Relaxed structures: BeCu2SiSe4

In BeCu2SiSe4, a fraction x of the Cu atoms was replaced by Au. Every composition used one cell of 8 atoms with 2 of these sites, and the atoms and the lattice relaxed.

BeCu2SiSe4 (I-42m), relaxed in HSE06 (our DFT code):
{"group": "I-42m", "cell": {"a": 5.303, "c": 11.322}, "sites": [["Be", "2a", 0, 0, 0], ["Cu", "4d", 0, 0.5, 0.25], ["Se", "8i", 0.2475, 0.2475, 0.8835], ["Si", "2b", 0, 0, 0.5]]}

BeCu2SiSe4 (I-42m), relaxed in PBEsol+U (VASP):
{"group": "I-42m", "cell": {"a": 5.282, "c": 11.133}, "sites": [["Be", "2a", 0, 0, 0], ["Cu", "4d", 0, 0.5, 0.25], ["Se", "8i", 0.2458, 0.2458, 0.8805], ["Si", "2b", 0, 0, 0.5]]}

BeCu2SiSe4 (I-42m), relaxed in optPBE-vdW (VASP):
{"group": "I-42m", "cell": {"a": 5.376, "c": 11.403}, "sites": [["Be", "2a", 0, 0, 0], ["Cu", "4d", 0, 0.5, 0.25], ["Se", "8i", 0.2455, 0.2455, 0.882], ["Si", "2b", 0, 0, 0.5]]}

BeCu2SiSe4 (I-42m), relaxed in SCAN (GPAW):
{"group": "I-42m", "cell": {"a": 5.307, "c": 11.156}, "sites": [["Be", "2a", 0, 0, 0], ["Cu", "4d", 0, 0.5, 0.25], ["Se", "8i", 0.2469, 0.2469, 0.881], ["Si", "2b", 0, 0, 0.5]]}

BeCu2SiSe4 (I-42m), relaxed in r2SCANh (VASP):
{"group": "I-42m", "cell": {"a": 5.297, "c": 11.212}, "sites": [["Be", "2a", 0, 0, 0], ["Cu", "4d", 0, 0.5, 0.25], ["Se", "8i", 0.2478, 0.2478, 0.8823], ["Si", "2b", 0, 0, 0.5]]}

BeCuAuSiSe4 (I-4), relaxed in PBEsol (our DFT code):
{"group": "I-4", "cell": {"a": 5.349, "c": 11.487}, "sites": [["Au", "2d", 0, 0.5, 0.75], ["Be", "2a", 0, 0, 0], ["Cu", "2c", 0, 0.5, 0.25], ["Se", "8g", 0.2316, 0.7402, 0.1136], ["Si", "2b", 0, 0, 0.5]]}

BeCuAuSiSe4 (I-4), relaxed in r2SCAN (our DFT code):
{"group": "I-4", "cell": {"a": 5.362, "c": 11.664}, "sites": [["Au", "2d", 0, 0.5, 0.75], ["Be", "2a", 0, 0, 0], ["Cu", "2c", 0, 0.5, 0.25], ["Se", "8g", 0.2338, 0.7388, 0.112], ["Si", "2b", 0, 0, 0.5]]}

BeCuAuSiSe4 (I-4), relaxed in PBEsol+U (VASP):
{"group": "I-4", "cell": {"a": 5.337, "c": 11.562}, "sites": [["Au", "2d", 0, 0.5, 0.75], ["Be", "2a", 0, 0, 0], ["Cu", "2c", 0, 0.5, 0.25], ["Se", "8g", 0.2322, 0.7404, 0.1132], ["Si", "2b", 0, 0, 0.5]]}

BeCuAuSiSe4 (I-4), relaxed in optPBE-vdW (VASP):
{"group": "I-4", "cell": {"a": 5.417, "c": 11.93}, "sites": [["Au", "2d", 0, 0.5, 0.75], ["Be", "2a", 0, 0, 0], ["Cu", "2c", 0, 0.5, 0.25], ["Se", "8g", 0.2323, 0.7406, 0.1114], ["Si", "2b", 0, 0, 0.5]]}

BeCuAuSiSe4 (I-4), relaxed in SCAN (GPAW):
{"group": "I-4", "cell": {"a": 5.359, "c": 11.589}, "sites": [["Au", "2d", 0, 0.5, 0.75], ["Be", "2a", 0, 0, 0], ["Cu", "2c", 0, 0.5, 0.25], ["Se", "8g", 0.2344, 0.7397, 0.1128], ["Si", "2b", 0, 0, 0.5]]}

BeCuAuSiSe4 (I-4), relaxed in r2SCANh (VASP):
{"group": "I-4", "cell": {"a": 5.346, "c": 11.681}, "sites": [["Au", "2d", 0, 0.5, 0.75], ["Be", "2a", 0, 0, 0], ["Cu", "2c", 0, 0.5, 0.25], ["Se", "8g", 0.2353, 0.7389, 0.1114], ["Si", "2b", 0, 0, 0.5]]}

BeAu2SiSe4 (I-42m), unstable to distortion according to a learned potential, relaxed in PBEsol (our DFT code):
{"group": "I-42m", "cell": {"a": 5.343, "c": 12.189}, "sites": [["Au", "4d", 0, 0.5, 0.25], ["Be", "2a", 0, 0, 0], ["Se", "8i", 0.2457, 0.2457, 0.8926], ["Si", "2b", 0, 0, 0.5]]}

BeAu2SiSe4 (I-42m), unstable to distortion according to a learned potential, relaxed in r2SCAN (our DFT code):
{"group": "I-42m", "cell": {"a": 5.343, "c": 12.424}, "sites": [["Au", "4d", 0, 0.5, 0.25], ["Be", "2a", 0, 0, 0], ["Se", "8i", 0.2476, 0.2476, 0.8945], ["Si", "2b", 0, 0, 0.5]]}

BeAu2SiSe4 (I-42m), unstable to distortion according to a learned potential, relaxed in PBEsol+U (VASP):
{"group": "I-42m", "cell": {"a": 5.347, "c": 12.188}, "sites": [["Au", "4d", 0, 0.5, 0.25], ["Be", "2a", 0, 0, 0], ["Se", "8i", 0.2457, 0.2457, 0.8925], ["Si", "2b", 0, 0, 0.5]]}

BeAu2SiSe4 (I-42m), unstable to distortion according to a learned potential, relaxed in optPBE-vdW (VASP):
{"group": "I-42m", "cell": {"a": 5.395, "c": 12.709}, "sites": [["Au", "4d", 0, 0.5, 0.25], ["Be", "2a", 0, 0, 0], ["Se", "8i", 0.2459, 0.2459, 0.8948], ["Si", "2b", 0, 0, 0.5]]}

BeAu2SiSe4 (I-42m), unstable to distortion according to a learned potential, relaxed in r2SCANh (VASP):
{"group": "I-42m", "cell": {"a": 5.335, "c": 12.378}, "sites": [["Au", "4d", 0, 0.5, 0.25], ["Be", "2a", 0, 0, 0], ["Se", "8i", 0.2481, 0.2481, 0.8947], ["Si", "2b", 0, 0, 0.5]]}
